Relaxed structures: Hf3TaC2N2

In Hf3TaC2N2, every Ta atom was replaced by Nb, Mo or Ru. Each began in the structure of Hf3TaC2N2, and the atoms and the lattice relaxed within its symmetry.

Hf3NbC2N2 (R-3m), relaxed in PBEsol (VASP):
{"group": "R-3m", "cell": {"a": 3.191, "c": 31.213}, "sites": [["C", "6c", 0, 0, 0.1256], ["Hf", "3a", 0, 0, 0], ["Hf", "6c", 0, 0, 0.2485], ["N", "6c", 0, 0, 0.3743], ["Nb", "3b", 0, 0, 0.5]]}

Hf3MoC2N2 (R-3m), relaxed in PBEsol (VASP):
{"group": "R-3m", "cell": {"a": 3.171, "c": 30.937}, "sites": [["C", "6c", 0, 0, 0.127], ["Hf", "3a", 0, 0, 0], ["Hf", "6c", 0, 0, 0.2472], ["Mo", "3b", 0, 0, 0.5], ["N", "6c", 0, 0, 0.3753]]}

Hf3RuC2N2 (R-3m), relaxed in PBEsol (VASP):
{"group": "R-3m", "cell": {"a": 3.242, "c": 29.324}, "sites": [["C", "6c", 0, 0, 0.1309], ["Hf", "3a", 0, 0, 0], ["Hf", "6c", 0, 0, 0.2428], ["N", "6c", 0, 0, 0.3759], ["Ru", "3b", 0, 0, 0.5]]}

Hf3RuC2N2 (R-3m), held on the lattice of Hf3TaC2N2, relaxed in r2SCAN (VASP):
{"group": "R-3m", "cell": {"a": 3.206, "c": 31.357}, "sites": [["C", "6c", 0, 0, 0.129], ["Hf", "3a", 0, 0, 0], ["Hf", "6c", 0, 0, 0.2432], ["N", "6c", 0, 0, 0.3754], ["Ru", "3b", 0, 0, 0.5]]}

Hf3RuC2N2 (R-3m), held on the lattice of Hf3TaC2N2, relaxed in PBEsol (VASP):
{"group": "R-3m", "cell": {"a": 3.188, "c": 31.204}, "sites": [["C", "6c", 0, 0, 0.13], ["Hf", "3a", 0, 0, 0], ["Hf", "6c", 0, 0, 0.2439], ["N", "6c", 0, 0, 0.3762], ["Ru", "3b", 0, 0, 0.5]]}
